Relaxed structures from a DFT study of SiHOH adsorbed on Si-terminated tetragonal MoSi2(112)

They can include metastable forms and reference structures, such as a clean host or a free molecule. Learned potentials proposed many of the starting structures, and made any amorphous part.

A slab (H2Mo24OSi61), relaxed in rev-vdW-DF2 with the first 48 atoms held:
88
Lattice="12.8556 0 0 -3.222 9.6417 0 0 0 25" pbc="T T F"
Si 3.178 3.18 6
Si 9.606 3.18 6
Si -0.039 6.394 6
Si 6.389 6.394 6
Si 3.172 9.608 6
Si 9.6 9.608 6
Si 5.609 2.397 6.673
Si 12.036 2.397 6.673
Si 2.392 5.611 6.673
Si 8.82 5.611 6.673
Si -0.825 8.825 6.673
Si 5.603 8.825 6.673
Mo 1.581 1.583 7.321
Mo 8.009 1.583 7.321
Mo 4.793 4.797 7.321
Mo 11.22 4.797 7.321
Mo 1.576 8.011 7.321
Mo 8.004 8.011 7.321
Si 3.982 0.769 7.968
Si 10.41 0.769 7.968
Si 0.765 3.983 7.968
Si 7.193 3.983 7.968
Si 3.977 7.197 7.968
Si 10.404 7.197 7.968
Si 3.196 3.199 8.641
Si 9.624 3.199 8.641
Si -0.02 6.413 8.641
Si 6.407 6.413 8.641
Si 3.191 9.627 8.641
Si 9.619 9.627 8.641
Mo 5.597 2.385 9.289
Mo 12.024 2.385 9.289
Mo 2.38 5.599 9.289
Mo 8.808 5.599 9.289
Mo -0.836 8.813 9.289
Mo 5.591 8.813 9.289
Si 1.57 1.571 9.937
Si 7.997 1.571 9.937
Si 4.781 4.785 9.937
Si 11.209 4.785 9.937
Si 1.564 7.999 9.937
Si 7.992 7.999 9.937
Si 4 0.787 10.609
Si 10.428 0.787 10.609
Si 0.784 4.001 10.609
Si 7.212 4.001 10.609
Si 3.995 7.215 10.609
Si 10.423 7.215 10.609
Mo 3.182 3.193 11.258
Mo 9.613 3.193 11.264
Mo -0.035 6.407 11.264
Mo 6.41 6.402 11.275
Mo 3.198 9.63 11.315
Mo 9.616 9.613 11.256
Si 12.041 2.403 11.842
Si 8.816 5.609 11.85
Si 5.621 2.392 11.853
Si 2.39 5.611 11.857
Si -0.825 8.823 11.852
Si 5.591 8.832 11.919
Si 1.57 1.578 12.718
Si 8.032 1.596 12.697
Si 4.761 4.798 12.71
Si 11.22 4.79 12.717
Si 1.548 7.997 12.721
Si 8.029 8.011 12.675
Mo 10.474 0.803 13.144
Mo 4 7.208 13.146
Mo 4.007 0.816 13.161
Mo 0.799 4.028 13.179
Mo 7.232 4.02 13.179
Mo -2.419 7.238 13.175
Si 9.631 3.15 13.859
Si 3.124 3.222 13.853
Si 6.381 6.349 13.858
Si -0.055 6.423 13.866
Si 3.073 9.573 13.889
Si 9.609 9.615 13.854
Si -0.753 2.414 14.318
Si 5.452 2.658 14.313
Si 8.996 5.539 14.329
Si -0.826 8.944 14.342
Si 2.346 5.795 14.352
Si 5.954 8.649 14.424
Si 4.372 9.546 15.868
H 8.13 2.07 16.21
O 7.826 1.302 16.728
H 3.666 8.633 16.814

A slab (H2Mo24OSi61), relaxed in rev-vdW-DF2 with the first 48 atoms held:
88
Lattice="12.8556 0 0 -3.222 9.6417 0 0 0 25" pbc="T T F"
Si 3.178 3.18 6
Si 9.606 3.18 6
Si -0.039 6.394 6
Si 6.389 6.394 6
Si 3.172 9.608 6
Si 9.6 9.608 6
Si 5.609 2.397 6.673
Si 12.036 2.397 6.673
Si 2.392 5.611 6.673
Si 8.82 5.611 6.673
Si -0.825 8.825 6.673
Si 5.603 8.825 6.673
Mo 1.581 1.583 7.321
Mo 8.009 1.583 7.321
Mo 4.793 4.797 7.321
Mo 11.22 4.797 7.321
Mo 1.576 8.011 7.321
Mo 8.004 8.011 7.321
Si 3.982 0.769 7.968
Si 10.41 0.769 7.968
Si 0.765 3.983 7.968
Si 7.193 3.983 7.968
Si 3.977 7.197 7.968
Si 10.404 7.197 7.968
Si 3.196 3.199 8.641
Si 9.624 3.199 8.641
Si -0.02 6.413 8.641
Si 6.407 6.413 8.641
Si 3.191 9.627 8.641
Si 9.619 9.627 8.641
Mo 5.597 2.385 9.289
Mo 12.024 2.385 9.289
Mo 2.38 5.599 9.289
Mo 8.808 5.599 9.289
Mo -0.836 8.813 9.289
Mo 5.591 8.813 9.289
Si 1.57 1.571 9.937
Si 7.997 1.571 9.937
Si 4.781 4.785 9.937
Si 11.209 4.785 9.937
Si 1.564 7.999 9.937
Si 7.992 7.999 9.937
Si 4 0.787 10.609
Si 10.428 0.787 10.609
Si 0.784 4.001 10.609
Si 7.212 4.001 10.609
Si 3.995 7.215 10.609
Si 10.423 7.215 10.609
Mo 3.189 3.19 11.277
Mo 9.618 3.187 11.262
Mo -0.029 6.401 11.255
Mo 6.399 6.4 11.261
Mo 3.182 9.615 11.266
Mo 9.611 9.622 11.266
Si 5.606 2.4 11.852
Si 12.043 2.404 11.909
Si 2.377 5.625 11.853
Si 8.827 5.612 11.853
Si -0.827 8.833 11.855
Si 5.602 8.827 11.851
Si 1.573 1.577 12.735
Si 8.022 1.565 12.728
Si 4.831 4.786 12.689
Si 11.229 4.769 12.727
Si 1.598 8 12.722
Si 8.012 7.988 12.729
Mo 4.024 0.806 13.175
Mo 10.439 0.798 13.157
Mo 7.238 4.024 13.173
Mo 0.819 4.05 13.207
Mo -2.404 7.229 13.175
Mo 4.033 7.248 13.175
Si 0.016 6.374 13.818
Si 9.654 9.546 13.846
Si 3.212 3.102 13.879
Si 9.655 3.149 13.857
Si 6.439 6.365 13.861
Si 3.211 9.565 13.868
Si 5.881 2.27 14.323
Si 2.772 5.426 14.296
Si 9.024 5.521 14.343
Si -0.548 8.688 14.345
Si 5.839 8.735 14.333
Si -0.641 2.125 14.476
Si 0.285 3.822 15.727
H -1.495 5.185 16.107
O -0.727 4.82 16.587
H 1.314 3.428 16.735

A slab (H2Mo24OSi61), relaxed in rev-vdW-DF2 with the first 48 atoms held:
88
Lattice="12.8556 0 0 -3.222 9.6417 0 0 0 25" pbc="T T F"
Si 3.178 3.18 6
Si 9.606 3.18 6
Si -0.039 6.394 6
Si 6.389 6.394 6
Si 3.172 9.608 6
Si 9.6 9.608 6
Si 5.609 2.397 6.673
Si 12.036 2.397 6.673
Si 2.392 5.611 6.673
Si 8.82 5.611 6.673
Si -0.825 8.825 6.673
Si 5.603 8.825 6.673
Mo 1.581 1.583 7.321
Mo 8.009 1.583 7.321
Mo 4.793 4.797 7.321
Mo 11.22 4.797 7.321
Mo 1.576 8.011 7.321
Mo 8.004 8.011 7.321
Si 3.982 0.769 7.968
Si 10.41 0.769 7.968
Si 0.765 3.983 7.968
Si 7.193 3.983 7.968
Si 3.977 7.197 7.968
Si 10.404 7.197 7.968
Si 3.196 3.199 8.641
Si 9.624 3.199 8.641
Si -0.02 6.413 8.641
Si 6.407 6.413 8.641
Si 3.191 9.627 8.641
Si 9.619 9.627 8.641
Mo 5.597 2.385 9.289
Mo 12.024 2.385 9.289
Mo 2.38 5.599 9.289
Mo 8.808 5.599 9.289
Mo -0.836 8.813 9.289
Mo 5.591 8.813 9.289
Si 1.57 1.571 9.937
Si 7.997 1.571 9.937
Si 4.781 4.785 9.937
Si 11.209 4.785 9.937
Si 1.564 7.999 9.937
Si 7.992 7.999 9.937
Si 4 0.787 10.609
Si 10.428 0.787 10.609
Si 0.784 4.001 10.609
Si 7.212 4.001 10.609
Si 3.995 7.215 10.609
Si 10.423 7.215 10.609
Mo 3.188 3.186 11.261
Mo 9.616 3.187 11.255
Mo -0.029 6.401 11.266
Mo 6.4 6.408 11.266
Mo 3.185 9.615 11.261
Mo 9.611 9.618 11.277
Si 5.616 2.398 11.853
Si 12.021 2.411 11.853
Si 2.391 5.613 11.851
Si 8.818 5.619 11.855
Si -0.827 8.827 11.852
Si 5.61 8.832 11.909
Si 1.62 1.572 12.689
Si 8.017 1.555 12.727
Si 4.8 4.774 12.729
Si 11.243 4.786 12.722
Si 1.589 7.994 12.728
Si 7.995 8.005 12.735
Mo 4.027 0.81 13.173
Mo 10.463 0.836 13.206
Mo 0.822 4.035 13.175
Mo 7.24 4.015 13.175
Mo -2.409 7.234 13.175
Mo 4.006 7.225 13.158
Si 9.661 3.161 13.818
Si 6.443 6.33 13.846
Si 3.228 3.152 13.861
Si 0 6.351 13.868
Si 9.634 9.53 13.879
Si 3.222 9.577 13.857
Si -0.439 2.212 14.296
Si 5.811 2.308 14.343
Si 2.627 5.522 14.333
Si 9.095 5.475 14.345
Si -0.552 8.698 14.323
Si 5.784 8.55 14.476
Si 9.926 0.608 15.726
H 8.14 1.963 16.098
O 8.909 1.605 16.582
H 10.954 0.219 16.736

A slab (H2Mo24OSi61), relaxed in rev-vdW-DF2 with the first 48 atoms held:
88
Lattice="12.8556 0 0 -3.222 9.6417 0 0 0 25" pbc="T T F"
Si 3.178 3.18 6
Si 9.606 3.18 6
Si -0.039 6.394 6
Si 6.389 6.394 6
Si 3.172 9.608 6
Si 9.6 9.608 6
Si 5.609 2.397 6.673
Si 12.036 2.397 6.673
Si 2.392 5.611 6.673
Si 8.82 5.611 6.673
Si -0.825 8.825 6.673
Si 5.603 8.825 6.673
Mo 1.581 1.583 7.321
Mo 8.009 1.583 7.321
Mo 4.793 4.797 7.321
Mo 11.22 4.797 7.321
Mo 1.576 8.011 7.321
Mo 8.004 8.011 7.321
Si 3.982 0.769 7.968
Si 10.41 0.769 7.968
Si 0.765 3.983 7.968
Si 7.193 3.983 7.968
Si 3.977 7.197 7.968
Si 10.404 7.197 7.968
Si 3.196 3.199 8.641
Si 9.624 3.199 8.641
Si -0.02 6.413 8.641
Si 6.407 6.413 8.641
Si 3.191 9.627 8.641
Si 9.619 9.627 8.641
Mo 5.597 2.385 9.289
Mo 12.024 2.385 9.289
Mo 2.38 5.599 9.289
Mo 8.808 5.599 9.289
Mo -0.836 8.813 9.289
Mo 5.591 8.813 9.289
Si 1.57 1.571 9.937
Si 7.997 1.571 9.937
Si 4.781 4.785 9.937
Si 11.209 4.785 9.937
Si 1.564 7.999 9.937
Si 7.992 7.999 9.937
Si 4 0.787 10.609
Si 10.428 0.787 10.609
Si 0.784 4.001 10.609
Si 7.212 4.001 10.609
Si 3.995 7.215 10.609
Si 10.423 7.215 10.609
Mo 3.19 3.188 11.279
Mo 9.618 3.187 11.262
Mo -0.03 6.401 11.26
Mo 6.398 6.399 11.26
Mo 3.181 9.615 11.265
Mo 9.611 9.622 11.269
Si 2.372 5.63 11.844
Si 5.602 8.829 11.849
Si 5.606 2.397 11.853
Si 12.042 2.399 11.911
Si 8.822 5.616 11.85
Si -0.824 8.832 11.857
Si 1.571 1.577 12.734
Si 8.021 1.564 12.725
Si 4.836 4.779 12.682
Si 11.226 4.773 12.715
Si 1.596 7.995 12.731
Si 8.01 7.985 12.729
Mo 4.024 0.802 13.176
Mo 10.438 0.797 13.156
Mo 7.239 4.024 13.173
Mo 0.816 4.053 13.204
Mo -2.405 7.231 13.173
Mo 4.037 7.251 13.172
Si 0.007 6.365 13.841
Si 3.199 3.084 13.892
Si 9.657 3.138 13.857
Si 6.44 6.361 13.861
Si 9.651 9.538 13.851
Si 3.214 9.565 13.865
Si 5.881 2.267 14.324
Si 2.82 5.409 14.266
Si 9.059 5.5 14.332
Si -0.554 8.688 14.35
Si 5.852 8.725 14.33
Si -0.627 2.106 14.486
Si 0.139 3.945 15.644
H -1.004 4.675 16.287
O 1.374 3.827 16.765
H 1.11 3.859 17.7

A slab (H2Mo24OSi61), relaxed in rev-vdW-DF2 with the first 48 atoms held:
88
Lattice="12.8556 0 0 -3.222 9.6417 0 0 0 25" pbc="T T F"
Si 3.178 3.18 6
Si 9.606 3.18 6
Si -0.039 6.394 6
Si 6.389 6.394 6
Si 3.172 9.608 6
Si 9.6 9.608 6
Si 5.609 2.397 6.673
Si 12.036 2.397 6.673
Si 2.392 5.611 6.673
Si 8.82 5.611 6.673
Si -0.825 8.825 6.673
Si 5.603 8.825 6.673
Mo 1.581 1.583 7.321
Mo 8.009 1.583 7.321
Mo 4.793 4.797 7.321
Mo 11.22 4.797 7.321
Mo 1.576 8.011 7.321
Mo 8.004 8.011 7.321
Si 3.982 0.769 7.968
Si 10.41 0.769 7.968
Si 0.765 3.983 7.968
Si 7.193 3.983 7.968
Si 3.977 7.197 7.968
Si 10.404 7.197 7.968
Si 3.196 3.199 8.641
Si 9.624 3.199 8.641
Si -0.02 6.413 8.641
Si 6.407 6.413 8.641
Si 3.191 9.627 8.641
Si 9.619 9.627 8.641
Mo 5.597 2.385 9.289
Mo 12.024 2.385 9.289
Mo 2.38 5.599 9.289
Mo 8.808 5.599 9.289
Mo -0.836 8.813 9.289
Mo 5.591 8.813 9.289
Si 1.57 1.571 9.937
Si 7.997 1.571 9.937
Si 4.781 4.785 9.937
Si 11.209 4.785 9.937
Si 1.564 7.999 9.937
Si 7.992 7.999 9.937
Si 4 0.787 10.609
Si 10.428 0.787 10.609
Si 0.784 4.001 10.609
Si 7.212 4.001 10.609
Si 3.995 7.215 10.609
Si 10.423 7.215 10.609
Mo 3.187 3.187 11.26
Mo 9.615 3.185 11.26
Mo -0.028 6.409 11.269
Mo 6.398 6.401 11.265
Mo 3.184 9.615 11.279
Mo 9.613 9.615 11.262
Si 5.589 2.416 11.845
Si 12.039 2.401 11.85
Si 8.818 5.615 11.849
Si 2.393 5.618 11.857
Si -0.818 8.827 11.911
Si 5.601 8.825 11.853
Si 1.587 1.559 12.717
Si 8.053 1.565 12.682
Si 4.813 4.781 12.73
Si 11.227 4.772 12.729
Si 1.565 8.005 12.734
Si 8.015 7.992 12.725
Mo 4.033 0.839 13.204
Mo 10.456 0.81 13.173
Mo 0.812 4.018 13.173
Mo 7.253 4.037 13.172
Mo 4.019 7.23 13.176
Mo 10.432 7.224 13.156
Si 3.224 3.15 13.841
Si 0.012 6.326 13.85
Si 9.657 3.147 13.861
Si 6.431 6.351 13.864
Si 3.194 9.514 13.889
Si 9.652 9.565 13.858
Si 6.035 2.197 14.268
Si -0.583 2.288 14.332
Si 2.663 5.473 14.349
Si 9.067 5.512 14.33
Si 5.876 8.695 14.325
Si -0.637 8.535 14.487
Si 3.367 0.722 15.647
H 2.234 1.457 16.302
O 4.608 0.589 16.761
H 4.35 0.609 17.697
